Relaxed structures from a DFT study of randomly placed Pd atoms on Al sites in Pd2Al3 (P-3m1); 6.0 per 100 lattice sites, or 10% of the Al sites

They can include metastable forms, forms that only their symmetry keeps from distorting, and reference structures, such as a clean host or a free molecule. Many lattices were held, and may come from another functional. Learned potentials proposed many of the starting structures, and made any amorphous part.

A periodic cell (108 Al and 92 Pd atoms), relaxed in PBEsol with the lattice free:
200
Lattice="-6.3298 10.9245 5.1562 12.6177 7.2624 -0.0077 -2.1134 3.6658 -15.5245" pbc="T T T"
Al -2.111 3.676 -15.441
Pd 1.965 6.167 -14.738
Pd 8.406 9.716 -14.712
Al -0.024 4.914 -13.673
Al -2.145 8.503 -13.704
Al 1.994 8.548 -13.711
Al 6.356 8.536 -13.704
Al 4.316 12.212 -13.661
Al 8.259 12.238 -13.613
Pd 6.337 13.38 -12.26
Al -2.069 6.045 -12.191
Al 2.311 6.065 -12.179
Al 4.178 9.54 -12.215
Al -0.115 9.719 -12.164
Al 8.471 9.686 -12.197
Al 2.053 13.434 -12.169
Al -4.106 9.883 -12.149
Al -1.993 13.28 -12.059
Pd 0.043 4.84 -11.177
Pd -2.136 8.412 -11.184
Pd 1.983 8.492 -11.228
Pd 6.407 8.534 -11.199
Pd 0.148 12.067 -11.223
Pd 4.118 12.146 -11.186
Pd -4.337 12.29 -11.222
Pd 2.184 15.839 -11.197
Pd 6.297 15.922 -11.161
Pd 4.142 19.451 -11.19
Pd 8.517 12.068 -11.127
Al 6.317 11.033 -10.67
Al 8.307 14.51 -10.62
Pd -0.054 14.598 -10.47
Al 4.278 14.552 -10.534
Pd 4.191 7.272 -10.392
Al 2.127 10.899 -10.355
Pd -2.13 10.97 -10.447
Al 2.094 18.249 -10.39
Al -2.099 3.646 -10.347
Al -0.027 7.262 -10.332
Al -6.342 10.992 -10.331
Al -4.262 14.657 -10.188
Al -2.131 18.143 -10.176
Pd 4.276 9.827 -9.74
Pd 2.007 6.013 -9.506
Pd -2.145 6.091 -9.531
Pd -4.281 9.652 -9.526
Pd 0.073 9.679 -9.531
Pd 8.371 9.705 -9.527
Pd 2.176 13.349 -9.534
Pd -6.361 13.388 -9.54
Pd -2.22 13.427 -9.498
Pd 6.294 13.351 -9.509
Pd 4.185 16.998 -9.539
Pd 0.081 17.12 -9.54
Al 2.353 8.483 -8.554
Al -2.117 8.604 -8.582
Al -4.145 12.066 -8.593
Al -0.085 12.21 -8.64
Al 1.997 15.75 -8.561
Al -0.075 4.862 -8.51
Al 6.106 8.515 -8.522
Al 4.215 12.045 -8.495
Al 8.37 12.128 -8.516
Al 6.28 15.768 -8.527
Pd -2.134 15.917 -8.472
Al 4.182 19.407 -8.53
Al 0.097 2.34 -7.059
Al 0.029 9.706 -7.096
Pd 4.212 9.717 -7.085
Al 2.082 13.367 -7.054
Al 2.032 6.037 -7.009
Al -2.144 6.087 -7.026
Al 6.327 6.091 -7.011
Al -4.248 9.717 -7.021
Al 8.4 9.694 -7.027
Al -6.293 13.351 -7.046
Al -2.141 13.449 -7.033
Al 6.288 13.376 -7.021
Al -0.275 17.019 -7.003
Al 4.181 16.958 -7.029
Pd -4.22 12.151 -6.073
Pd -0.015 12.155 -6.092
Pd -0.056 4.834 -5.999
Pd 4.184 4.892 -6.004
Pd 2.035 8.431 -5.999
Pd 6.398 8.44 -5.97
Pd -2.124 8.508 -6.046
Pd 10.518 8.472 -6.049
Pd 8.399 12.136 -6.003
Pd 4.181 12.27 -6.013
Pd 2.089 15.773 -6.028
Pd 6.281 15.802 -5.99
Pd 4.211 19.38 -6.002
Pd -2.179 15.622 -5.811
Al 4.208 7.33 -5.356
Al 2.178 10.916 -5.322
Al 2.098 3.699 -5.171
Al -4.2 7.292 -5.222
Al -0.034 7.266 -5.244
Al 6.136 10.926 -5.204
Al 0.009 14.571 -5.197
Al 2.105 18.204 -5.202
Al -2.154 10.972 -5.142
Al 10.471 10.836 -5.015
Al -6.246 10.959 -5.004
Al 4.175 14.531 -4.985
Al 8.481 7.344 -4.911
Al -4.211 14.431 -4.841
Pd -0.01 9.737 -4.59
Pd 0.041 2.548 -4.369
Pd -2.111 6.089 -4.387
Pd 2.087 6.115 -4.353
Pd 6.295 6.08 -4.357
Pd -4.161 9.638 -4.409
Pd 8.254 9.812 -4.421
Pd 1.998 13.347 -4.403
Pd -6.429 13.393 -4.428
Pd 6.37 13.396 -4.405
Pd 0.069 16.988 -4.371
Pd 4.201 16.981 -4.386
Pd 4.125 9.608 -4.346
Pd -1.958 13.32 -4.329
Al 2.068 15.784 -3.368
Al 6.38 15.786 -3.353
Al 4.141 19.41 -3.361
Al -0.016 4.912 -3.336
Al 4.204 4.921 -3.346
Al 6.247 8.491 -3.341
Pd 10.471 8.484 -3.307
Al -1.958 8.574 -3.318
Al 1.912 8.599 -3.279
Al 0.042 11.957 -3.323
Pd 4.198 12.143 -3.266
Pd -4.228 12.159 -3.298
Al 8.354 12.172 -3.345
Al -2.106 15.917 -3.334
Al -0.153 2.343 -1.884
Al -2.162 6.069 -1.856
Al 8.545 9.608 -1.944
Pd -0.015 9.71 -1.863
Al 4.202 9.725 -1.875
Al -4.111 9.931 -1.857
Al 2.31 13.375 -1.851
Al 6.046 13.362 -1.853
Al 6.337 6.037 -1.849
Al 2.126 6.051 -1.849
Al -2.259 13.094 -1.828
Al 4.212 16.887 -1.845
Pd 8.38 12.144 -0.861
Pd 0.042 12.318 -0.868
Pd 6.418 15.894 -0.881
Pd -0.031 4.863 -0.831
Pd 4.23 4.862 -0.808
Pd -2.242 8.419 -0.822
Pd 2.201 8.412 -0.775
Pd 6.301 8.451 -0.836
Pd 1.991 15.872 -0.847
Pd 10.536 8.471 -0.624
Pd 4.146 11.918 -0.629
Pd -4.324 12.152 -0.623
Pd 4.199 14.495 -0.381
Al -0.039 7.347 -0.266
Al 1.967 10.839 -0.217
Al 2.054 3.655 -0.076
Al -2.124 3.692 -0.02
Al 8.401 7.237 -0.018
Al 4.238 7.254 0.014
Al 6.305 10.885 -0.047
Al 8.372 14.526 -0.009
Al -0.01 14.612 -0.018
Pd -2.033 10.911 0.128
Al 6.172 18.262 0.293
Pd 8.375 9.711 0.597
Pd 4.164 16.871 0.749
Pd -0.007 2.456 0.812
Pd 6.313 6.038 0.814
Pd -2.097 6.093 0.845
Pd 2.032 6.053 0.791
Pd -4.314 9.693 0.85
Pd 6.357 13.293 0.808
Pd -2.122 13.494 0.805
Pd 4.233 9.631 0.857
Pd 2.045 13.258 0.872
Pd 0.127 9.573 0.954
Al -0.15 12.045 1.742
Al 2.191 8.417 1.832
Al -2.134 8.655 1.78
Al -4.119 12.126 1.844
Al 4.218 12.204 1.832
Al 2.141 15.646 1.789
Al 6.209 15.691 1.773
Al 8.439 11.999 1.858
Al -4.31 9.722 3.333
Al -2.145 13.412 3.318
Al 6.341 13.365 3.318
Al 4.159 17.15 3.254
Al 2.024 13.177 3.392
Pd -4.262 12.142 4.337
Pd -0.174 12.15 4.253
Pd 2.078 15.761 4.303

A periodic cell (108 Al and 92 Pd atoms), relaxed in PBEsol with the lattice free:
200
Lattice="4.1803 -7.2549 10.3948 -12.5671 -7.2729 -0.0021 6.268 -10.8852 -10.3956" pbc="T T T"
Al 6.245 -10.902 -10.383
Pd -1.907 -15.787 -9.75
Pd 4.165 -12.112 -9.445
Al -4.049 -16.739 -8.549
Al -2.086 -13.461 -8.488
Al 4.13 -9.739 -8.481
Al 1.87 -13.235 -8.43
Al -4.026 -19.418 -7.098
Pd -2.066 -15.756 -7.101
Pd -0.094 -12.106 -7.093
Al -6.35 -15.819 -7.025
Al 2.48 -15.822 -6.952
Al 4.19 -12.28 -6.94
Pd 0.149 -17.096 -5.982
Pd -4.28 -17.043 -6.011
Pd -6.298 -13.463 -6.041
Pd 2.052 -13.335 -5.956
Pd 6.433 -13.296 -6.012
Pd 4.151 -9.718 -5.96
Pd 0.001 -9.579 -5.976
Pd -2.25 -13.272 -5.931
Al -0.115 -14.558 -5.822
Al -2.074 -18.067 -5.302
Pd 4.208 -14.676 -5.321
Al -4.175 -14.628 -5.327
Al -2.033 -10.908 -5.322
Al 2.012 -10.941 -5.326
Al 4.157 -7.28 -5.168
Al 6.264 -10.922 -5.137
Al 2.216 -18.047 -4.912
Pd -6.285 -15.764 -4.368
Pd -8.469 -12.111 -4.389
Pd -2.091 -8.476 -4.37
Pd 2.073 -8.497 -4.372
Pd -4.187 -19.377 -4.336
Pd 0.053 -19.395 -4.325
Pd -2.052 -15.723 -4.342
Pd 6.46 -15.659 -4.29
Pd 1.818 -15.616 -4.349
Pd -0.022 -12.184 -4.325
Pd -4.18 -12.123 -4.344
Pd 4.171 -12.099 -4.35
Al -4.165 -16.96 -3.36
Al 6.243 -13.322 -3.355
Al -6.301 -13.229 -3.429
Al -8.344 -9.656 -3.441
Al -4.268 -9.73 -3.416
Al -0.024 -9.743 -3.358
Al -2.087 -6.087 -3.369
Al 2.05 -6.063 -3.372
Al -2.098 -20.528 -3.305
Al -0.045 -16.978 -3.311
Pd 4.098 -16.954 -3.269
Al -2.124 -13.322 -3.333
Al 2.14 -13.321 -3.341
Al 4.173 -9.705 -3.347
Al 4.308 -19.235 -1.94
Al 2.196 -15.786 -1.859
Al -6.291 -15.708 -1.871
Al -8.451 -12.09 -1.903
Al -4.204 -12.109 -1.853
Al -6.27 -8.463 -1.89
Al -2.132 -8.468 -1.873
Al 2.056 -8.451 -1.862
Al -0.042 -4.67 -1.904
Al -2.014 -22.954 -1.759
Al -4.216 -19.369 -1.823
Al -0.02 -19.408 -1.779
Al 6.153 -15.823 -1.838
Al -2.116 -15.736 -1.837
Al -0.008 -12.129 -1.84
Al 4.184 -12.1 -1.829
Pd -6.295 -13.29 -0.883
Pd -8.412 -9.665 -0.923
Pd -4.223 -9.684 -0.867
Pd -6.083 -6.096 -0.856
Pd -2.08 -6.006 -0.873
Pd 2.016 -6.03 -0.857
Pd -2.144 -20.557 -0.803
Pd 2.056 -20.48 -0.819
Pd 8.336 -16.992 -0.804
Pd -4.204 -16.939 -0.813
Pd -0.013 -16.916 -0.802
Pd -2.114 -13.332 -0.794
Pd 2.101 -13.322 -0.807
Pd 6.265 -13.327 -0.798
Pd 0.002 -9.68 -0.836
Pd 4.174 -9.675 -0.826
Pd 4.186 -16.911 -0.597
Pd -0.048 -2.411 -0.601
Al -8.336 -7.24 -0.204
Al -2.119 -10.922 -0.062
Al 4.147 -7.247 -0.1
Al -6.288 -18.161 -0.02
Al -2.105 -18.153 0.023
Al 2.065 -18.132 -0.007
Al -4.227 -14.518 -0.017
Al -0.006 -14.525 0.004
Al 8.347 -14.539 -0.002
Al 2.082 -10.885 -0.031
Al 6.283 -18.159 0.072
Al 4.186 -14.503 0.095
Al -6.353 -10.821 0.1
Al -0.06 -7.221 0.11
Al -10.412 -10.811 0.176
Al -4.084 -7.172 0.209
Pd 0.003 -21.801 0.339
Al -2.114 -3.737 0.385
Pd 4.128 -19.42 0.64
Pd -8.39 -12.156 0.623
Pd -2.095 -8.574 0.712
Pd -6.225 -8.377 0.732
Pd -4.196 -19.365 0.837
Pd -6.326 -15.711 0.764
Pd -2.12 -15.744 0.831
Pd 2.072 -15.707 0.839
Pd -4.243 -12.106 0.769
Pd -0.004 -12.103 0.789
Pd 4.184 -12.069 0.818
Pd 2.072 -8.455 0.768
Pd -10.446 -8.366 0.791
Pd 0.105 -4.811 0.792
Pd -2.246 -23.094 0.863
Pd -0.008 -19.227 0.909
Pd 6.288 -15.722 0.865
Pd -4.359 -4.752 0.904
Al -2.002 -20.688 1.812
Al -4.255 -16.925 1.82
Al -6.44 -13.254 1.845
Al -2.09 -13.334 1.82
Al 2.085 -13.278 1.846
Al -4.215 -9.687 1.782
Al -0.018 -9.703 1.812
Al 4.173 -9.641 1.817
Al 4.164 -17.105 1.931
Al 0.011 -16.876 1.867
Al 6.305 -13.28 1.864
Pd -8.326 -9.727 1.89
Pd -2.109 -6.06 1.875
Al -6.35 -5.989 1.946
Al 2.173 -5.997 1.863
Al 0.097 -2.333 1.9
Al -4.191 -12.096 3.246
Al -2.137 -8.428 3.223
Al -6.364 -15.71 3.3
Al 0.011 -12.038 3.337
Al 4.179 -12.039 3.343
Al -6.388 -8.535 3.253
Al 2.05 -8.537 3.281
Al -0.292 -4.739 3.3
Al -4.091 -19.325 3.381
Al -0.175 -19.245 3.427
Al -2.14 -15.859 3.395
Al 2.105 -15.654 3.356
Al 6.275 -15.68 3.374
Pd -8.605 -12.201 3.358
Pd -4.391 -16.909 4.33
Pd -6.254 -13.326 4.337
Pd -2.089 -13.323 4.3
Pd -4.226 -9.608 4.286
Pd -0.009 -9.573 4.334
Pd 4.122 -9.625 4.339
Pd 1.563 -6.244 4.266
Pd 0.094 -16.847 4.385
Pd 6.275 -13.268 4.371
Pd 2.078 -13.243 4.365
Pd -1.732 -6.382 4.496
Pd -8.354 -9.616 4.572
Al -8.501 -14.32 4.89
Al -10.351 -11.096 4.906
Al -6.307 -10.902 4.912
Pd -2.137 -18.133 4.97
Al -4.204 -14.523 5.109
Al -2.057 -10.919 5.09
Al 0.001 -14.493 5.175
Al 4.174 -14.493 5.184
Al 6.156 -10.794 5.404
Al 2.049 -10.766 5.585
Pd -4.199 -12.072 5.747
Pd -0.032 -12.16 5.947
Pd 4.144 -12.158 5.936
Pd 2.178 -8.293 5.937
Pd -6.334 -15.591 5.957
Pd -2.119 -15.625 6.012
Pd -2.226 -8.682 5.974
Pd -8.256 -12.053 6.127
Al -0.097 -7.335 6.154
Al -2.214 -13.219 7.036
Al -6.112 -13.238 7.082
Al -4.218 -9.884 7.088
Pd 0.066 -9.677 7.136
Pd 4.168 -9.705 7.14
Al 2.247 -5.97 7.078
Pd -4.142 -12.138 8.401
Al -6.447 -15.801 8.474
Al 0.1 -11.964 8.49
Al 2.1 -8.641 8.481
Pd -6.348 -13.382 9.581
Pd 0.088 -9.692 9.79
Al -2.117 -10.895 9.975

A periodic cell (108 Al and 92 Pd atoms), relaxed in PBEsol with the lattice free:
200
Lattice="4.1982 -7.2552 10.3652 10.5038 -3.6465 -10.3819 10.4844 10.8869 5.19" pbc="T T T"
Al 12.489 -2.335 -8.509
Pd 10.476 -1.261 -7.032
Pd 8.213 -2.495 -6.05
Pd 12.75 -2.435 -6.026
Pd 14.796 1.145 -5.991
Al 12.518 0.103 -5.941
Al 16.831 0.007 -5.139
Al 18.851 3.634 -5.12
Pd 10.493 -3.498 -4.994
Pd 8.442 -0.137 -4.682
Pd 12.688 -4.95 -4.414
Pd 6.158 -1.383 -4.366
Pd 14.731 -1.162 -4.4
Pd 12.583 2.347 -4.35
Pd 16.752 2.435 -4.364
Pd 10.922 -0.974 -4.3
Pd 18.853 6.062 -4.343
Al 8.649 -2.385 -3.479
Al 14.729 -6.079 -3.382
Al 10.513 -5.875 -3.39
Al 16.781 -2.428 -3.372
Al 18.903 1.211 -3.377
Al 10.395 1.224 -3.309
Al 14.657 1.208 -3.349
Al 16.639 4.877 -3.307
Al 20.985 4.874 -3.315
Pd 12.73 -2.544 -3.238
Al 8.388 -4.865 -1.856
Al 12.629 -4.733 -1.868
Al 6.335 -1.293 -1.923
Al 14.64 -1.253 -1.865
Al 12.516 2.413 -1.858
Pd 14.713 5.969 -1.897
Al 10.732 -1.301 -1.84
Al 18.818 -1.17 -1.821
Al 16.793 2.301 -1.839
Al 8.378 2.451 -1.785
Al 18.926 6.076 -1.816
Pd 14.674 -6.048 -0.871
Pd 16.738 -2.587 -0.881
Pd 8.492 -2.464 -0.926
Pd 19.067 1.322 -0.894
Pd 10.491 -6.02 -0.848
Pd 4.146 -2.457 -0.806
Pd 6.297 1.212 -0.842
Pd 10.523 1.179 -0.797
Pd 14.494 1.236 -0.833
Pd 16.929 4.69 -0.812
Pd 12.496 4.763 -0.762
Pd 20.97 4.863 -0.836
Pd 12.644 -2.432 -0.647
Pd 16.822 0.026 -0.598
Al 16.631 7.134 -0.315
Al 12.574 -7.3 -0.17
Al 14.68 3.683 -0.199
Al 6.319 -3.658 -0.062
Al 4.187 -0.01 -0.071
Al 8.395 -0.014 -0.116
Al 14.685 -10.886 -0.016
Al 10.454 3.575 0.032
Al 12.573 7.224 -0.006
Al 6.272 3.605 0.067
Al 10.593 -3.611 0.277
Al 14.647 -3.628 0.296
Al 12.613 -0.106 0.347
Al 20.846 0.057 0.309
Al 18.889 3.544 0.299
Pd 14.691 -8.464 0.642
Pd 16.776 -4.92 0.611
Pd 6.314 -1.247 0.559
Pd 12.637 -5.011 0.795
Pd 8.431 -4.8 0.799
Pd 18.794 -1.329 0.776
Pd 10.374 -1.168 0.798
Pd 14.872 -1.162 0.784
Pd 4.181 2.386 0.792
Pd 8.362 2.381 0.836
Pd 16.651 2.41 0.785
Pd 21.104 2.535 0.798
Pd 10.48 5.949 0.8
Pd 18.758 6.007 0.844
Pd 2.129 -1.156 0.855
Pd 12.571 2.389 0.859
Pd 14.651 6.014 0.864
Al 12.689 -9.607 1.842
Al 10.543 -6.095 1.835
Al 20.899 -2.432 1.831
Al 14.74 1.198 1.842
Al 16.713 4.792 1.849
Al 14.845 -6.197 1.94
Al 18.739 -6.007 1.869
Al 16.826 -2.579 1.865
Al 4.349 -2.351 1.876
Al 8.267 -2.328 1.885
Al 6.31 1.012 1.868
Al 10.445 1.195 1.884
Pd 18.925 1.251 1.882
Al 8.401 4.817 1.862
Al 12.557 4.802 1.871
Al 14.607 8.428 1.865
Pd 12.626 -2.422 1.968
Pd 6.346 -1.226 3.244
Al 18.854 -0.997 3.244
Al 10.49 -8.451 3.345
Al 8.513 -4.838 3.329
Pd 16.741 -4.846 3.269
Al 12.569 -4.668 3.313
Al 10.665 -1.311 3.307
Al 14.544 -1.27 3.292
Al 4.287 2.386 3.292
Al 16.923 2.351 3.305
Al 20.857 2.377 3.279
Al 6.315 6.047 3.338
Al 10.49 6.234 3.297
Al 12.438 9.574 3.309
Al 2.074 -1.158 3.366
Al 8.383 2.437 3.357
Al 12.595 2.394 3.364
Al 14.66 6.03 3.364
Pd 6.423 -5.967 4.337
Pd 21.003 -2.445 4.339
Pd 23.065 1.169 4.293
Pd 10.558 -6.056 4.355
Pd 14.478 -5.979 4.425
Pd 4.154 -2.472 4.353
Pd 8.555 -2.465 4.403
Pd 16.731 -2.287 4.353
Pd 10.495 1.198 4.401
Pd 14.69 1.197 4.365
Pd 6.313 1.294 4.409
Pd 16.789 4.812 4.384
Pd 8.4 4.871 4.372
Pd 12.578 4.851 4.388
Pd 12.609 -2.393 4.617
Pd 18.878 1.255 4.576
Pd 10.477 8.492 4.581
Al 18.779 -3.673 4.874
Al 6.353 -3.535 4.949
Al 8.363 -0.039 4.991
Al 2.136 -3.631 5.142
Al 14.776 -3.648 5.081
Al 4.247 -0.022 5.129
Al 8.431 -7.252 5.192
Al 16.768 0.028 5.236
Al 21.001 -0.015 5.159
Al 10.487 3.632 5.151
Al 14.685 3.622 5.187
Al 10.514 -3.65 5.287
Al 12.603 0.021 5.255
Al 18.901 3.652 5.262
Al 12.596 7.271 5.289
Pd 18.888 -1.283 5.782
Pd 8.415 -4.854 6.008
Pd 4.282 -4.791 5.993
Pd 6.322 -1.216 5.997
Pd 10.475 -1.16 6.047
Pd 14.722 -1.219 6.042
Pd 8.409 2.42 6.015
Pd 12.59 2.431 6.022
Pd 16.758 2.441 6.041
Pd 21.025 2.417 5.99
Pd 10.477 6.047 5.972
Pd 14.702 6.04 6.025
Pd 12.594 -4.744 6.088
Al 10.588 -6.151 6.975
Al 6.272 -6.104 6.97
Al 8.403 -2.426 7.027
Al 14.69 1.185 7.025
Al 12.552 4.845 7.014
Al 16.819 4.883 7.027
Al 12.575 -2.391 7.115
Al 16.931 -2.411 7.057
Al 18.867 1.001 7.105
Al 10.473 1.243 7.056
Al 8.424 -4.869 8.493
Al 4.208 -4.835 8.483
Al 14.688 -1.268 8.531
Al 6.281 -1.242 8.464
Al 10.502 6.151 8.49
Al 10.491 -1.172 8.559
Al 12.657 2.452 8.577
Al 16.651 2.491 8.569
Al 14.652 5.906 8.567
Pd 6.292 -6.085 9.5
Pd 8.419 -2.445 9.547
Pd 14.659 1.057 9.508
Pd 10.466 1.243 9.545
Pd 18.798 1.278 9.549
Pd 12.421 4.877 9.509
Pd 12.556 -2.399 9.61
Pd 14.663 3.612 10.137
Al 6.308 -3.665 10.242
Al 8.391 -0.018 10.309
Al 12.598 0.046 10.588
Pd 10.461 -1.218 11.195
Pd 16.844 2.424 11.173
Pd 12.42 2.482 11.159
Al 12.692 4.825 12.148
Pd 14.616 1.22 12.271
Al 12.675 2.331 13.661
